Relaxed crystal structures

SrInGaAs2 (P63mc), relaxed in r2SCAN:
{"group": "P6_3mc", "cell": {"a": 4.153, "c": 17.726}, "sites": [["Sr", "2a", 0, 0, 0], ["As", "2b", "1/3", "2/3", 0.1165], ["Ga", "2b", "2/3", "1/3", 0.1709], ["In", "2b", "2/3", "1/3", 0.319], ["As", "2b", "1/3", "2/3", 0.3874]]}

Sr2In3GaAs4 (P3m1), relaxed in r2SCAN:
{"group": "P3m1", "cell": {"a": 4.205, "c": 17.964}, "sites": [["Sr", "1a", 0, 0, 0], ["As", "1b", "1/3", "2/3", 0.1134], ["Ga", "1c", "2/3", "1/3", 0.1665], ["In", "1c", "2/3", "1/3", 0.3128], ["As", "1b", "1/3", "2/3", 0.3788], ["Sr", "1a", 0, 0, 0.4897], ["As", "1c", "2/3", "1/3", 0.6012], ["In", "1b", "1/3", "2/3", 0.6672], ["In", "1b", "1/3", "2/3", 0.8227], ["As", "1c", "2/3", "1/3", 0.889]]}

SrCaIn4As4 (P-3m1), relaxed in r2SCAN:
{"group": "P-3m1", "cell": {"a": 4.213, "c": 18.001}, "sites": [["Sr", "1a", 0, 0, 0], ["Ca", "1b", 0, 0, 0.5], ["As", "2d", "1/3", "2/3", 0.1108], ["In", "2d", "2/3", "1/3", 0.1768], ["In", "2d", "2/3", "1/3", 0.3321], ["As", "2d", "1/3", "2/3", 0.3991]]}

Sr3In4Ga2As6 (P63mc), relaxed in r2SCAN:
{"group": "P6_3mc", "cell": {"a": 4.188, "c": 53.658}, "sites": [["Sr", "2a", 0, 0, 0], ["As", "2b", "1/3", "2/3", 0.0381], ["Ga", "2b", "2/3", "1/3", 0.056], ["In", "2b", "2/3", "1/3", 0.1049], ["As", "2b", "1/3", "2/3", 0.1272], ["Sr", "2a", 0, 0, 0.1644], ["As", "2b", "2/3", "1/3", 0.2025], ["Ga", "2b", "1/3", "2/3", 0.2204], ["In", "2b", "1/3", "2/3", 0.2693], ["As", "2b", "2/3", "1/3", 0.2916], ["Sr", "2a", 0, 0, 0.3287], ["As", "2b", "1/3", "2/3", 0.3662], ["In", "2b", "2/3", "1/3", 0.3884], ["In", "2b", "2/3", "1/3", 0.4405], ["As", "2b", "1/3", "2/3", 0.4628]]}

Sr3In4Ga2As6 (C2/c), relaxed in r2SCAN:
{"group": "C2/c", "cell": {"a": 12.55, "b": 7.245, "c": 17.903, "beta": 89.99}, "sites": [["Sr", "4a", 0, 0, 0], ["Sr", "8f", 0.3352, 0.0035, 0], ["Ga", "8f", 0.333, 0.6668, 0.1685], ["In", "8f", 0.0004, 0.6674, 0.1734], ["In", "8f", 0.6669, 0.6659, 0.1832], ["As", "8f", 0.3312, 0.3442, 0.1131], ["As", "8f", 0.4957, 0.8248, 0.1133], ["As", "8f", 0.1733, 0.8313, 0.1125]]}

Sr3In4Ga2As6 (P2/m), relaxed in r2SCAN:
{"group": "P2/m", "cell": {"a": 9.973, "b": 12.581, "c": 12.991, "beta": 95.74}, "sites": [["Sr", "1a", 0, 0, 0], ["Sr", "2i", 0, 0.3305, 0], ["Sr", "1g", 0.5, 0, 0.5], ["Sr", "2l", 0.5, 0.3308, 0.5], ["Sr", "2n", 0.1959, 0.5, 0.2796], ["Sr", "4o", 0.1948, 0.1706, 0.2794], ["Ga", "2m", 0.1082, 0, 0.5612], ["In", "4o", 0.117, 0.3338, 0.5678], ["Ga", "2m", 0.398, 0, 0.0551], ["In", "4o", 0.3913, 0.3334, 0.0578], ["Ga", "2n", 0.2001, 0.5, 0.8253], ["In", "4o", 0.1918, 0.1651, 0.8291], ["Ga", "2n", 0.3979, 0.5, 0.7206], ["In", "4o", 0.4085, 0.1656, 0.7193], ["As", "2m", 0.0387, 0, 0.7486], ["As", "4o", 0.0494, 0.3414, 0.7653], ["As", "2m", 0.4225, 0, 0.253], ["As", "4o", 0.4381, 0.3427, 0.2645], ["As", "2n", 0.2241, 0.5, 0.0208], ["As", "4o", 0.2348, 0.158, 0.0359], ["As", "2n", 0.2805, 0.5, 0.5371], ["As", "4o", 0.2634, 0.1586, 0.5282]]}
